Relaxed surfaces of Rb3Cd2Cl7 (I4/mmm)

Miller indices refer to the conventional cell with roughly a = 5.1 Å, c = 26.1 Å. A slab's termination, or an adsorbate's site, needn't be the most stable one. Unless it was free, the lattice is the bulk crystal's, which may come from another functional.

A (001) slab (2 Cd, 7 Cl and 3 Rb atoms), relaxed in r2SCAN+rVV10:
12
Lattice="5.179 0 0 0 5.179 0 0 0 26.2785" pbc="T T F"
Cl 0 0 7.959
Rb 2.59 2.59 8.463
Cd 0 0 10.497
Cl 2.59 0 10.659
Cl 0 2.59 10.659
Cl 0 0 13.139
Rb 2.59 2.59 13.139
Cl 2.59 0 15.62
Cl 0 2.59 15.62
Cd 0 0 15.782
Rb 2.59 2.59 17.815
Cl 0 0 18.32

A (100) slab (8 Cd, 28 Cl and 12 Rb atoms), relaxed in r2SCAN+rVV10 with the first 24 atoms held:
48
Lattice="5.179 0 0 0 26.258 0 0 0 23.6685" pbc="T T F"
Cl 2.59 0 10.54
Cl 0 2.492 10.54
Cd 2.59 2.63 10.54
Cl 2.59 5.189 10.54
Rb 2.59 8.405 10.54
Cl 0 10.637 10.54
Rb 2.59 13.129 10.54
Cl 0 15.621 10.54
Rb 2.59 17.853 10.54
Cl 2.59 21.069 10.54
Cd 2.59 23.628 10.54
Cl 0 23.766 10.54
Rb 0 0 13.129
Cl 2.59 2.492 13.129
Rb 0 4.724 13.129
Cl 0 7.94 13.129
Cd 0 10.499 13.129
Cl 2.59 10.637 13.129
Cl 0 13.129 13.129
Cl 2.59 15.621 13.129
Cd 0 15.759 13.129
Cl 0 18.318 13.129
Rb 0 21.534 13.129
Cl 2.59 23.766 13.129
Cl 2.59 10.601 7.8
Cl 0 13.129 7.822
Cl 2.59 15.657 7.8
Cl 2.59 2.553 7.928
Cl 2.59 23.705 7.928
Cd 0 10.535 7.968
Cd 0 15.723 7.968
Cl 0 8.012 8.148
Cl 0 18.246 8.148
Rb 0 0 8.346
Rb 0 4.806 8.28
Rb 0 21.452 8.28
Rb 2.59 13.129 15.323
Rb 2.59 8.323 15.388
Rb 2.59 17.935 15.388
Cl 2.59 5.117 15.521
Cl 2.59 21.141 15.521
Cd 2.59 2.594 15.701
Cl 0 10.576 15.741
Cl 0 15.682 15.741
Cd 2.59 23.664 15.701
Cl 2.59 0 15.847
Cl 0 2.528 15.869
Cl 0 23.73 15.869

A (110) slab (6 Cd, 21 Cl and 9 Rb atoms), relaxed in r2SCAN+rVV10 with the first 16 atoms held:
36
Lattice="7.3242 0 0 -3.6621 13.129 0 0 0 26.8864" pbc="T T F"
Cl 1.831 2.492 11.612
Cl 5.493 2.492 11.612
Cl -1.831 10.637 11.612
Cl 1.831 10.637 11.612
Cl 0 0 13.443
Rb 3.662 0 13.443
Cd 0 2.63 13.443
Rb 3.662 4.724 13.443
Cl 0 5.189 13.443
Cl 3.662 7.94 13.443
Rb 0 8.405 13.443
Cd 3.662 10.499 13.443
Cl 1.831 2.492 15.274
Cl 5.493 2.492 15.274
Cl -1.831 10.637 15.274
Cl 1.831 10.637 15.274
Cl 1.646 2.485 8.101
Cl -2.016 10.644 8.101
Cl 4.171 0 9.494
Cd 3.543 2.548 9.678
Cd -0.119 10.581 9.678
Cl 3.998 5.044 9.787
Cl 0.336 8.085 9.787
Rb 0.22 0 9.922
Rb 0.093 4.797 9.898
Rb 3.755 8.332 9.898
Rb 0.22 0 16.964
Rb 0.093 4.797 16.988
Rb 3.755 8.332 16.988
Cl 3.998 5.044 17.099
Cl 0.336 8.085 17.099
Cd 3.543 2.548 17.209
Cd -0.119 10.581 17.209
Cl 4.171 0 17.393
Cl 1.646 2.485 18.786
Cl -2.016 10.644 18.786

A (112) slab (6 Cd, 21 Cl and 9 Rb atoms), relaxed in r2SCAN+rVV10 with the first 12 atoms held:
36
Lattice="7.3242 0 0 0 13.6302 0 0 0 27.4715" pbc="T T F"
Cl 3.662 6.664 12.342
Rb 0 7.112 12.467
Cl 1.831 0.924 12.641
Cl 5.493 0.924 12.641
Cd 3.662 9.129 13.029
Rb 0 11.662 13.736
Cl 3.662 11.662 13.736
Cd 3.662 0.566 14.442
Cl 1.831 8.77 14.83
Cl 5.493 8.77 14.83
Rb 0 2.582 15.005
Cl 3.662 3.031 15.13
Cl 0 7.946 8.548
Rb 0 4.643 8.593
Cl 1.906 2.129 9.232
Cl 5.418 2.129 9.232
Cl 0 12.541 9.444
Cd 0 10.102 9.624
Rb 3.662 12.922 10.355
Cd 0 1.611 10.771
Cl 1.856 9.945 11.326
Cl 5.468 9.945 11.326
Rb 3.662 3.524 11.701
Cl 0 4.035 11.836
Cl 0 5.659 15.635
Rb 3.662 6.171 15.77
Cl 1.856 13.379 16.146
Cl 5.468 13.379 16.146
Cd 0 8.084 16.7
Rb 3.662 10.403 17.117
Cd 0 13.222 17.848
Cl 0 10.784 18.028
Cl 1.906 7.565 18.239
Cl 5.418 7.565 18.239
Cl 0 1.749 18.924
Rb 0 5.051 18.879

A (001) slab (4 Cd, 14 Cl and 6 Rb atoms), relaxed in r2SCAN+rVV10 with the first 14 atoms held:
24
Lattice="5.179 0 0 0 5.179 0 0 0 39.4075" pbc="T T F"
Cl 0 0 13.139
Rb 2.59 2.59 13.139
Cl 2.59 0 15.631
Cl 0 2.59 15.631
Cd 0 0 15.769
Rb 2.59 2.59 17.863
Cl 0 0 18.329
Cl 2.59 2.59 21.079
Rb 0 0 21.544
Cd 2.59 2.59 23.638
Cl 2.59 0 23.776
Cl 0 2.59 23.776
Rb 0 0 26.268
Cl 2.59 2.59 26.268
Cl 0 0 7.959
Rb 2.59 2.59 8.463
Cd 0 0 10.497
Cl 2.59 0 10.659
Cl 0 2.59 10.659
Cl 2.59 0 28.749
Cl 0 2.59 28.749
Cd 2.59 2.59 28.911
Rb 0 0 30.944
Cl 2.59 2.59 31.449
